Relaxed structures from a DFT study of interstitial F at the metastable form of the coincidence interface of Al-terminated θ-CuAl2(001) with Ta-terminated WC-type TaN(0001)

They can include metastable forms and reference structures, such as a clean host or a free molecule. Learned potentials proposed many of the starting structures, and made any amorphous part.

A periodic cell (Al62Cu31FN45Ta60), relaxed in r2SCAN with the first 48 atoms held:
199
Lattice="6.0007 6.0007 0 -12.0015 6.0007 0 -0.606 -0.1212 23.9864" pbc="T T T"
Cu -1.66 2.664 0.039
Cu 0.031 4.351 0.043
Al -8.391 5.079 0.221
Al -3.814 6.517 0.208
Al -0.982 6.486 0.233
Al 1.763 6.913 0.218
Al -7.09 9.76 0.18
Al -3.794 3.675 0.252
Al -6.525 7.131 0.318
Al -4.448 9.22 0.32
Al 0.665 2.027 0.424
Al 2.387 4.179 0.419
Al 4.504 6.298 0.414
Al -0.2 8.895 1.339
N -9.244 5.205 20.308
N -4.458 6.418 20.344
N -7.236 7.208 20.335
N -5.248 9.198 20.336
N -0.849 2.811 20.407
N -3.647 3.6 20.357
N -6.449 4.395 20.377
N 1.171 4.793 20.398
N -1.64 5.608 20.356
N -12.043 5.995 20.354
N 3.167 6.791 20.399
N 0.359 7.603 20.383
N -10.034 8.004 20.353
N -2.434 8.411 20.378
N -8.046 10.007 20.364
Ta -4.007 1.992 21.831
Ta -2.058 4.021 21.84
Ta -4.83 4.807 21.794
Ta -7.667 5.622 21.779
Ta -0.032 5.969 21.827
Ta -10.415 6.375 21.762
Ta -2.847 6.792 21.793
Ta -8.406 8.381 21.798
Ta -3.663 9.628 21.781
Ta -6.42 10.367 21.802
Ta -1.217 1.165 21.878
Ta 0.796 3.179 21.876
Ta 2.786 5.175 21.927
Ta -5.641 7.603 21.858
Ta -0.816 8.777 21.917
Cu -6.507 4.689 23.848
Cu -2.725 8.471 23.845
Cu -11.469 5.581 23.948
Cu -9.609 7.434 23.943
Cu -8.27 8.471 1.944
Cu -5.806 10.918 1.925
Cu -2.841 2.022 1.956
Cu -5.315 5.347 2.037
Cu 0.627 5.551 1.963
Cu -2.626 8.057 2.053
Al -1.338 4.005 2.462
Al -9.705 6.345 2.542
Al -0.584 1.2 3.006
Al 1.443 3.248 3.013
Al -7.737 4.401 3.192
Al -6.521 7.26 3.238
Al -4.573 9.189 3.219
Al -4.566 3.234 3.345
Al -3.246 5.982 3.308
Al -7.691 10.343 3.314
Al 2.482 6.187 3.375
Al -0.527 7.31 3.386
Cu -2.54 2.283 4.323
Cu 0.381 5.229 4.309
Cu -8.625 8.147 4.288
Cu -5.54 11.246 4.275
Cu -5.583 5.259 4.375
Cu -2.576 8.261 4.428
Al -0.499 3.201 5.39
Al -10.654 7.244 5.406
Al 4.405 6.224 5.537
Al -4.617 7.299 5.492
Al -6.623 9.171 5.467
Al -6.562 3.231 5.568
Al 2.387 4.205 5.551
Al -3.468 4.322 5.604
Al -7.667 6.137 5.574
Al 1.372 7.318 5.623
Al -3.55 10.296 5.556
Al -1.661 6.258 5.669
Cu -2.485 2.261 6.715
Cu 0.392 5.226 6.719
Cu -5.518 5.276 6.725
Cu -8.719 8.154 6.731
Cu -5.624 11.273 6.716
Cu -2.635 8.344 6.928
Al -5.018 8.971 7.58
Al -7.735 10.233 7.796
Al -4.56 3.24 7.87
Al -1.689 4.375 7.929
Al -0.533 7.409 7.855
Al -7.296 4.189 8.041
Al -9.5 6.043 7.959
Al 2.368 6.268 8.027
Al -3.551 6.384 8.036
Al -6.745 7.05 8.018
Al 1.555 3.533 8.202
F 0.372 2.181 8.282
Al -0.847 0.847 8.35
Cu -2.645 2.332 9.061
Cu -5.345 5.204 9.127
Cu 0.158 5.513 9.105
Cu -3.349 9.675 9.096
Cu -5.609 10.834 9.103
Cu -8.542 8.261 9.167
Al 0.392 7.476 10.749
Al -7.822 10.102 10.722
Al -3.749 3.63 10.79
Al -9.426 5.331 10.849
Al -1.629 5.542 10.805
Al -4.385 6.471 10.85
Al 3.246 6.737 10.85
Al -7.133 7.066 10.775
Al -5.158 9.162 10.842
Al -0.94 2.813 10.864
Al -6.675 4.342 10.852
Al 1.355 4.611 10.87
Al -10.2 7.917 10.879
Al -2.392 8.312 10.87
Cu -0.136 0.206 10.98
Ta -4.033 1.974 13.092
Ta 0.764 3.19 13.129
Ta -2.039 3.99 13.107
Ta -4.838 4.783 13.115
Ta 2.788 5.184 13.104
Ta -7.641 5.597 13.09
Ta -0.018 5.973 13.131
Ta -2.819 6.775 13.119
Ta -5.624 7.591 13.088
Ta -8.422 8.402 13.095
Ta -0.815 8.774 13.1
Ta -3.613 9.591 13.144
Ta -6.41 10.394 13.118
Ta -1.232 1.196 13.175
Ta -10.43 6.396 13.156
N -0.845 2.806 14.602
N -3.648 3.594 14.576
N -6.443 4.394 14.57
N 1.173 4.793 14.591
N -9.237 5.2 14.587
N -1.632 5.598 14.586
N -12.044 6 14.595
N -4.438 6.399 14.575
N 3.157 6.793 14.594
N -7.239 7.207 14.561
N 0.364 7.587 14.581
N -10.033 8.011 14.584
N -2.425 8.388 14.577
N -5.231 9.201 14.576
N -8.032 10.001 14.575
Ta -1.238 1.197 16.039
Ta -4.037 1.993 16.023
Ta 0.766 3.199 16.034
Ta -2.037 3.995 16.026
Ta -4.835 4.793 16.013
Ta 2.767 5.195 16.031
Ta -7.632 5.596 16.007
Ta -0.031 5.993 16.028
Ta -10.435 6.399 16.022
Ta -2.832 6.792 16.019
Ta -5.633 7.596 16.007
Ta -8.432 8.399 16.011
Ta -0.831 8.792 16.019
Ta -3.63 9.594 16.015
Ta -6.434 10.397 16.018
N -0.839 2.801 17.49
N -3.64 3.596 17.475
N -6.438 4.395 17.467
N 1.164 4.799 17.489
N -9.236 5.199 17.457
N -1.636 5.598 17.477
N -12.044 6.002 17.473
N -4.439 6.399 17.464
N 3.16 6.799 17.49
N -7.236 7.2 17.457
N 0.363 7.599 17.481
N -10.04 8.007 17.47
N -2.432 8.398 17.47
N -5.238 9.198 17.46
N -8.041 10.003 17.471
Ta -1.238 1.2 18.949
Ta -4.038 1.994 18.938
Ta 0.762 3.199 18.947
Ta -2.037 3.997 18.934
Ta -4.838 4.796 18.919
Ta 2.764 5.198 18.95
Ta -7.634 5.596 18.904
Ta -0.034 5.998 18.938
Ta -10.439 6.401 18.905
Ta -2.835 6.799 18.919
Ta -5.637 7.598 18.912
Ta -8.437 8.4 18.914
Ta -0.835 8.797 18.941
Ta -3.633 9.596 18.906
Ta -6.439 10.399 18.916

A periodic cell (Al62Cu31FN45Ta60), relaxed in r2SCAN with the first 48 atoms held:
199
Lattice="6.0007 6.0007 0 -12.0015 6.0007 0 -0.606 -0.1212 23.9864" pbc="T T T"
Cu -1.66 2.664 0.039
Cu 0.031 4.351 0.043
Al -8.391 5.079 0.221
Al -3.814 6.517 0.208
Al -0.982 6.486 0.233
Al 1.763 6.913 0.218
Al -7.09 9.76 0.18
Al -3.794 3.675 0.252
Al -6.525 7.131 0.318
Al -4.448 9.22 0.32
Al 0.665 2.027 0.424
Al 2.387 4.179 0.419
Al 4.504 6.298 0.414
Al -0.2 8.895 1.339
N -9.244 5.205 20.308
N -4.458 6.418 20.344
N -7.236 7.208 20.335
N -5.248 9.198 20.336
N -0.849 2.811 20.407
N -3.647 3.6 20.357
N -6.449 4.395 20.377
N 1.171 4.793 20.398
N -1.64 5.608 20.356
N -12.043 5.995 20.354
N 3.167 6.791 20.399
N 0.359 7.603 20.383
N -10.034 8.004 20.353
N -2.434 8.411 20.378
N -8.046 10.007 20.364
Ta -4.007 1.992 21.831
Ta -2.058 4.021 21.84
Ta -4.83 4.807 21.794
Ta -7.667 5.622 21.779
Ta -0.032 5.969 21.827
Ta -10.415 6.375 21.762
Ta -2.847 6.792 21.793
Ta -8.406 8.381 21.798
Ta -3.663 9.628 21.781
Ta -6.42 10.367 21.802
Ta -1.217 1.165 21.878
Ta 0.796 3.179 21.876
Ta 2.786 5.175 21.927
Ta -5.641 7.603 21.858
Ta -0.816 8.777 21.917
Cu -6.507 4.689 23.848
Cu -2.725 8.471 23.845
Cu -11.469 5.581 23.948
Cu -9.609 7.434 23.943
Cu -2.844 2.034 1.948
Cu -5.807 10.933 1.93
Cu -5.347 5.36 2.04
Cu 0.62 5.542 1.972
Cu -2.625 8.102 2.048
Cu -8.268 8.484 1.952
Al -1.363 4.034 2.473
Al -9.706 6.371 2.529
Al -0.574 1.224 2.992
Al 1.442 3.261 3.019
Al -7.71 4.451 3.2
Al -6.504 7.29 3.244
Al -4.558 9.237 3.235
Al -4.556 3.25 3.344
Al -3.274 6.039 3.283
Al -7.688 10.372 3.316
Al 2.482 6.211 3.365
Al -0.509 7.323 3.382
Cu -2.495 2.305 4.3
Cu 0.407 5.239 4.33
Cu -8.626 8.169 4.301
Cu -5.514 11.312 4.279
Cu -5.555 5.298 4.386
Cu -2.555 8.326 4.404
Al -6.596 9.209 5.443
Al -0.479 3.227 5.46
Al -3.436 4.341 5.548
Al 4.422 6.26 5.54
Al -10.635 7.305 5.51
Al -4.559 7.33 5.5
Al -6.535 3.279 5.556
Al 2.44 4.267 5.575
Al -7.62 6.179 5.609
Al -1.639 6.298 5.61
Al 1.403 7.356 5.606
Al -3.512 10.357 5.563
Cu -2.487 2.311 6.696
Cu 0.399 5.27 6.734
Cu -8.638 8.215 6.731
Cu -5.599 11.329 6.715
Cu -5.434 5.318 6.753
Cu -2.586 8.372 6.895
Al -5.036 9.072 7.548
Al -0.444 7.463 7.803
Al -7.689 10.289 7.824
Al -4.507 3.257 7.894
Al -7.316 4.255 7.999
Al -9.518 6.153 8.012
Al 2.456 6.244 7.976
Al -6.716 7.102 8.042
Al -1.331 4.075 8.075
Al -0.421 1.226 8.192
Al 1.437 3.355 8.158
Al -3.773 6.715 8.186
F -2.511 5.434 8.482
Cu -2.561 2.226 9.036
Cu 0.317 5.596 9.117
Cu -3.332 9.608 9.097
Cu -5.549 10.924 9.099
Cu -5.395 5.197 9.156
Cu -8.538 8.31 9.176
Al -7.821 10.134 10.735
Al -0.898 2.803 10.79
Al -3.721 3.583 10.771
Al -6.735 4.308 10.842
Al -7.155 7.054 10.775
Al 0.381 7.496 10.785
Al -10.276 7.874 10.793
Al -5.187 9.173 10.835
Al 1.394 4.591 10.882
Al -9.421 5.296 10.858
Al -1.501 5.524 10.899
Al -4.418 6.459 10.885
Al 3.184 6.742 10.865
Al -2.392 8.239 10.865
Cu -0.168 0.193 10.988
Ta -4.039 1.98 13.101
Ta 0.762 3.184 13.113
Ta -2.039 3.979 13.107
Ta -4.841 4.773 13.117
Ta 2.792 5.184 13.115
Ta -7.645 5.588 13.088
Ta -10.434 6.395 13.143
Ta -2.823 6.763 13.131
Ta -5.634 7.588 13.086
Ta -8.435 8.401 13.077
Ta -0.823 8.767 13.109
Ta -3.616 9.58 13.137
Ta -6.415 10.392 13.123
Ta -1.237 1.199 13.161
Ta -0.009 5.971 13.165
N -0.846 2.805 14.6
N -3.649 3.594 14.582
N -6.447 4.391 14.571
N 1.175 4.786 14.597
N -9.243 5.196 14.581
N -1.632 5.591 14.594
N -12.047 6.002 14.591
N -4.444 6.394 14.575
N 3.156 6.795 14.596
N -7.247 7.207 14.556
N 0.361 7.59 14.594
N -10.037 8.008 14.577
N -2.43 8.383 14.583
N -5.234 9.199 14.575
N -8.033 9.994 14.573
Ta -1.239 1.196 16.037
Ta -4.038 1.991 16.028
Ta 0.765 3.195 16.032
Ta -2.038 3.992 16.029
Ta -4.838 4.791 16.015
Ta 2.766 5.193 16.033
Ta -7.636 5.594 16.005
Ta -0.033 5.99 16.035
Ta -10.437 6.397 16.017
Ta -2.835 6.789 16.023
Ta -5.637 7.593 16.006
Ta -8.435 8.396 16.006
Ta -0.835 8.791 16.024
Ta -3.634 9.591 16.013
Ta -6.435 10.395 16.016
N -0.84 2.8 17.49
N -3.641 3.595 17.478
N -6.44 4.394 17.468
N 1.164 4.797 17.491
N -9.238 5.198 17.456
N -1.638 5.596 17.481
N -12.044 6.001 17.472
N -4.442 6.398 17.465
N 3.16 6.797 17.491
N -7.239 7.199 17.455
N 0.362 7.598 17.485
N -10.041 8.005 17.468
N -2.435 8.397 17.472
N -5.24 9.197 17.46
N -8.042 10.001 17.471
Ta -1.238 1.199 18.949
Ta -4.038 1.994 18.94
Ta 0.762 3.198 18.947
Ta -2.037 3.996 18.935
Ta -4.84 4.795 18.919
Ta -7.636 5.595 18.903
Ta -0.034 5.997 18.941
Ta -10.44 6.4 18.904
Ta -2.836 6.798 18.921
Ta -5.638 7.597 18.911
Ta -8.437 8.399 18.913
Ta -0.836 8.796 18.943
Ta -3.635 9.596 18.906
Ta -6.439 10.398 18.916
Ta 2.764 5.197 18.95

A periodic cell (Al62Cu31FN45Ta60), relaxed in r2SCAN with the first 48 atoms held:
199
Lattice="6.0007 6.0007 0 -12.0015 6.0007 0 -0.606 -0.1212 23.9864" pbc="T T T"
Cu -1.66 2.664 0.039
Cu 0.031 4.351 0.043
Al -8.391 5.079 0.221
Al -3.814 6.517 0.208
Al -0.982 6.486 0.233
Al 1.763 6.913 0.218
Al -7.09 9.76 0.18
Al -3.794 3.675 0.252
Al -6.525 7.131 0.318
Al -4.448 9.22 0.32
Al 0.665 2.027 0.424
Al 2.387 4.179 0.419
Al 4.504 6.298 0.414
Al -0.2 8.895 1.339
N -9.244 5.205 20.308
N -4.458 6.418 20.344
N -7.236 7.208 20.335
N -5.248 9.198 20.336
N -0.849 2.811 20.407
N -3.647 3.6 20.357
N -6.449 4.395 20.377
N 1.171 4.793 20.398
N -1.64 5.608 20.356
N -12.043 5.995 20.354
N 3.167 6.791 20.399
N 0.359 7.603 20.383
N -10.034 8.004 20.353
N -2.434 8.411 20.378
N -8.046 10.007 20.364
Ta -4.007 1.992 21.831
Ta -2.058 4.021 21.84
Ta -4.83 4.807 21.794
Ta -7.667 5.622 21.779
Ta -0.032 5.969 21.827
Ta -10.415 6.375 21.762
Ta -2.847 6.792 21.793
Ta -8.406 8.381 21.798
Ta -3.663 9.628 21.781
Ta -6.42 10.367 21.802
Ta -1.217 1.165 21.878
Ta 0.796 3.179 21.876
Ta 2.786 5.175 21.927
Ta -5.641 7.603 21.858
Ta -0.816 8.777 21.917
Cu -6.507 4.689 23.848
Cu -2.725 8.471 23.845
Cu -11.469 5.581 23.948
Cu -9.609 7.434 23.943
Cu -8.24 8.479 1.948
Cu -5.799 10.893 1.929
Cu -2.847 2.005 1.955
Cu -5.302 5.348 2.039
Cu 0.648 5.55 1.968
Cu -2.605 8.05 2.055
Al -1.343 4.011 2.429
Al -9.669 6.338 2.508
Al -0.556 1.214 2.931
Al 1.453 3.234 2.951
Al -7.696 4.405 3.203
Al -6.499 7.253 3.244
Al -4.54 9.189 3.24
Al -4.545 3.245 3.345
Al -3.227 5.982 3.316
Al 2.496 6.183 3.41
Al -0.499 7.31 3.398
Al -7.675 10.347 3.355
Cu -2.494 2.317 4.306
Cu 0.364 5.195 4.311
Cu -8.617 8.106 4.284
Cu -5.449 11.286 4.257
Cu -5.543 5.265 4.383
Cu -2.542 8.261 4.436
Al 4.603 6.36 5.422
Al -0.476 3.184 5.505
Al 2.3 4.07 5.462
Al -10.609 7.248 5.539
Al -4.574 7.303 5.498
Al -6.572 9.17 5.491
Al -6.524 3.239 5.568
Al -3.432 4.314 5.618
Al -7.62 6.141 5.611
Al 1.382 7.312 5.642
Al -3.498 10.296 5.584
Al -1.627 6.248 5.689
Cu -2.491 2.199 6.704
Cu 0.451 5.225 6.747
Cu -5.465 5.287 6.738
Cu -8.632 8.203 6.735
Cu -5.599 11.245 6.711
Cu -2.584 8.332 6.945
Al -4.904 8.961 7.615
Al -4.487 3.263 7.911
Al -1.591 4.261 7.91
Al -0.515 7.435 7.881
Al -7.269 4.249 7.998
F 3.379 5.288 7.963
Al -9.475 6.123 7.986
Al -3.462 6.317 8.022
Al -7.422 9.965 7.99
Al -0.409 1.211 8.145
Al 1.317 3.228 8.13
Al -6.691 7.09 8.051
Al 2.105 6.51 8.244
Cu -2.497 2.301 9.048
Cu -5.302 5.207 9.143
Cu 0.088 5.486 9.147
Cu -3.255 9.708 9.122
Cu -5.451 10.944 9.099
Cu -8.589 8.235 9.206
Al -0.877 2.863 10.792
Al -3.723 3.598 10.773
Al -6.689 4.328 10.834
Al -1.665 5.565 10.839
Al -7.119 7.059 10.78
Al 0.384 7.481 10.776
Al -10.319 7.877 10.813
Al -5.136 9.205 10.837
Al -7.833 10.063 10.778
Al 1.404 4.616 10.852
Al -9.386 5.351 10.868
Al -4.375 6.487 10.858
Al 3.211 6.792 10.883
Al -2.386 8.306 10.891
Cu -0.209 0.16 10.977
Ta -4.047 1.98 13.098
Ta 0.758 3.192 13.113
Ta -2.045 3.987 13.097
Ta -4.841 4.786 13.113
Ta 2.78 5.187 13.115
Ta -7.64 5.595 13.093
Ta -0.027 5.974 13.135
Ta -10.44 6.397 13.143
Ta -2.826 6.779 13.134
Ta -5.63 7.597 13.087
Ta -8.439 8.397 13.081
Ta -0.823 8.779 13.114
Ta -3.616 9.592 13.15
Ta -6.419 10.392 13.125
Ta -1.24 1.201 13.165
N -0.849 2.809 14.597
N -3.654 3.598 14.576
N -6.445 4.396 14.573
N 1.167 4.794 14.59
N -9.243 5.204 14.586
N -1.638 5.597 14.586
N -12.052 6.004 14.592
N -4.446 6.401 14.577
N 3.153 6.799 14.595
N -7.245 7.209 14.558
N 0.355 7.587 14.588
N -10.042 8.011 14.578
N -2.43 8.391 14.587
N -5.235 9.202 14.578
N -8.04 9.996 14.573
Ta -1.242 1.199 16.036
Ta -4.041 1.993 16.025
Ta 0.761 3.199 16.03
Ta -2.041 3.996 16.024
Ta -4.839 4.794 16.014
Ta 2.762 5.196 16.031
Ta -7.637 5.598 16.008
Ta -0.036 5.993 16.029
Ta -10.44 6.401 16.019
Ta -2.837 6.793 16.023
Ta -5.638 7.597 16.008
Ta -8.438 8.399 16.007
Ta -0.835 8.793 16.024
Ta -3.635 9.596 16.017
Ta -6.439 10.398 16.017
N -0.842 2.802 17.488
N -3.642 3.597 17.476
N -6.441 4.396 17.468
N 1.161 4.799 17.489
N -9.239 5.201 17.457
N -1.639 5.598 17.479
N -12.047 6.003 17.472
N -4.443 6.4 17.466
N 3.158 6.799 17.49
N -7.24 7.202 17.456
N 0.36 7.599 17.483
N -10.043 8.007 17.468
N -2.435 8.399 17.473
N -5.242 9.199 17.461
N -8.045 10.003 17.471
Ta -1.24 1.2 18.948
Ta -4.039 1.995 18.938
Ta 0.76 3.199 18.946
Ta -2.039 3.997 18.933
Ta -4.84 4.796 18.919
Ta 2.762 5.198 18.949
Ta -7.636 5.596 18.904
Ta -0.035 5.998 18.939
Ta -10.441 6.401 18.904
Ta -2.837 6.799 18.921
Ta -5.639 7.599 18.912
Ta -8.439 8.401 18.913
Ta -0.836 8.797 18.942
Ta -3.635 9.597 18.907
Ta -6.441 10.399 18.916

A periodic cell (Al62Cu31FN45Ta60), relaxed in r2SCAN with the first 48 atoms held:
199
Lattice="6.0007 6.0007 0 -12.0015 6.0007 0 -0.606 -0.1212 23.9864" pbc="T T T"
Cu -1.66 2.664 0.039
Cu 0.031 4.351 0.043
Al -8.391 5.079 0.221
Al -3.814 6.517 0.208
Al -0.982 6.486 0.233
Al 1.763 6.913 0.218
Al -7.09 9.76 0.18
Al -3.794 3.675 0.252
Al -6.525 7.131 0.318
Al -4.448 9.22 0.32
Al 0.665 2.027 0.424
Al 2.387 4.179 0.419
Al 4.504 6.298 0.414
Al -0.2 8.895 1.339
N -9.244 5.205 20.308
N -4.458 6.418 20.344
N -7.236 7.208 20.335
N -5.248 9.198 20.336
N -0.849 2.811 20.407
N -3.647 3.6 20.357
N -6.449 4.395 20.377
N 1.171 4.793 20.398
N -1.64 5.608 20.356
N -12.043 5.995 20.354
N 3.167 6.791 20.399
N 0.359 7.603 20.383
N -10.034 8.004 20.353
N -2.434 8.411 20.378
N -8.046 10.007 20.364
Ta -4.007 1.992 21.831
Ta -2.058 4.021 21.84
Ta -4.83 4.807 21.794
Ta -7.667 5.622 21.779
Ta -0.032 5.969 21.827
Ta -10.415 6.375 21.762
Ta -2.847 6.792 21.793
Ta -8.406 8.381 21.798
Ta -3.663 9.628 21.781
Ta -6.42 10.367 21.802
Ta -1.217 1.165 21.878
Ta 0.796 3.179 21.876
Ta 2.786 5.175 21.927
Ta -5.641 7.603 21.858
Ta -0.816 8.777 21.917
Cu -6.507 4.689 23.848
Cu -2.725 8.471 23.845
Cu -11.469 5.581 23.948
Cu -9.609 7.434 23.943
Cu -5.814 10.933 1.937
Cu -2.853 2.035 1.953
Cu -5.338 5.368 2.03
Cu 0.621 5.548 1.98
Cu -2.638 8.069 2.045
Cu -8.291 8.495 1.953
Al -1.352 4.028 2.453
Al -9.71 6.368 2.522
Al -0.591 1.225 3.001
Al 1.427 3.272 3.031
Al -7.735 4.412 3.18
Al -6.54 7.287 3.234
Al -4.581 9.217 3.233
Al -3.268 6.007 3.299
Al -7.7 10.367 3.333
Al -4.577 3.253 3.353
Al 2.473 6.216 3.389
Al -0.538 7.312 3.385
Cu -2.501 2.334 4.309
Cu 0.377 5.23 4.345
Cu -8.666 8.177 4.301
Cu -5.537 11.3 4.291
Cu -5.599 5.291 4.358
Cu -2.598 8.292 4.411
Al -0.497 3.223 5.54
Al -6.588 3.251 5.538
Al -7.689 6.2 5.55
Al 4.403 6.27 5.55
Al -10.686 7.295 5.521
Al -4.629 7.321 5.487
Al -6.629 9.188 5.486
Al 2.401 4.295 5.591
Al -3.471 4.368 5.57
Al -1.649 6.307 5.647
Al 1.366 7.351 5.599
Al -3.553 10.338 5.573
Cu -2.577 2.291 6.704
Cu -5.537 5.277 6.707
Cu -8.727 8.239 6.729
Cu -5.632 11.29 6.722
Cu 0.38 5.326 6.765
Cu -2.656 8.371 6.92
Al -4.999 9.014 7.584
Al -7.732 10.279 7.818
Al -7.502 4.465 7.859
Al -6.813 7.207 7.949
Al -4.374 3.519 8.002
Al -1.614 4.318 7.955
Al 2.433 6.223 7.995
Al -3.595 6.356 8.021
Al 1.296 3.281 8.124
Al -9.673 6.271 8.1
Al -0.969 7.14 8.138
Al -0.535 1.147 8.208
F 0.288 8.39 8.532
Cu -2.553 2.283 9.043
Cu -5.534 5.436 9.09
Cu -3.335 9.701 9.107
Cu -5.629 10.861 9.106
Cu 0.253 5.403 9.153
Cu -8.603 8.358 9.2
Al -7.104 7.057 10.728
Al -7.773 10.138 10.725
Al -0.858 2.848 10.778
Al -3.678 3.589 10.81
Al -1.604 5.573 10.796
Al -10.297 7.826 10.811
Al -2.349 8.289 10.842
Al -5.136 9.163 10.84
Al -6.648 4.355 10.853
Al 1.484 4.511 10.861
Al -9.379 5.308 10.889
Al -4.372 6.448 10.856
Al 3.217 6.758 10.857
Al 0.43 7.405 10.86
Cu -0.165 0.166 11.001
Ta -4.028 1.97 13.115
Ta 0.771 3.176 13.117
Ta -2.028 3.979 13.098
Ta -4.824 4.777 13.116
Ta 2.796 5.183 13.112
Ta -7.631 5.598 13.092
Ta -0.014 5.956 13.148
Ta -2.811 6.773 13.116
Ta -5.62 7.589 13.082
Ta -8.425 8.399 13.067
Ta -0.81 8.772 13.105
Ta -3.602 9.585 13.144
Ta -6.402 10.388 13.124
Ta -1.23 1.197 13.162
Ta -10.426 6.391 13.152
N -0.84 2.803 14.599
N -3.638 3.591 14.582
N -6.438 4.393 14.569
N 1.181 4.784 14.592
N -9.232 5.196 14.586
N -1.631 5.591 14.587
N -12.042 6 14.592
N -4.434 6.397 14.571
N 3.163 6.792 14.598
N -7.238 7.21 14.555
N 0.366 7.581 14.59
N -10.027 8.006 14.578
N -2.419 8.384 14.58
N -5.225 9.199 14.575
N -8.027 9.992 14.569
Ta -1.234 1.195 16.037
Ta -4.033 1.99 16.029
Ta 0.77 3.195 16.031
Ta -2.033 3.992 16.026
Ta -4.832 4.791 16.013
Ta 2.771 5.191 16.032
Ta -7.629 5.595 16.006
Ta -0.028 5.989 16.031
Ta -10.431 6.397 16.02
Ta -2.829 6.79 16.019
Ta -5.63 7.594 16.004
Ta -8.429 8.396 16.005
Ta -0.828 8.79 16.021
Ta -3.627 9.592 16.014
Ta -6.43 10.394 16.017
N -0.837 2.799 17.489
N -3.637 3.595 17.477
N -6.435 4.394 17.467
N 1.167 4.796 17.49
N -9.233 5.198 17.457
N -1.634 5.596 17.479
N -12.041 6 17.473
N -4.437 6.398 17.463
N 3.164 6.797 17.491
N -7.234 7.2 17.455
N 0.365 7.597 17.484
N -10.036 8.005 17.468
N -2.43 8.396 17.471
N -5.236 9.197 17.46
N -8.039 10.001 17.47
Ta -1.237 1.199 18.949
Ta -4.036 1.993 18.939
Ta 0.763 3.198 18.947
Ta -2.036 3.996 18.934
Ta -4.837 4.795 18.918
Ta 2.765 5.197 18.95
Ta -7.633 5.595 18.903
Ta -0.032 5.997 18.939
Ta -10.438 6.4 18.904
Ta -2.834 6.798 18.919
Ta -5.636 7.597 18.911
Ta -8.435 8.399 18.912
Ta -0.834 8.796 18.942
Ta -3.632 9.596 18.906
Ta -6.438 10.398 18.916
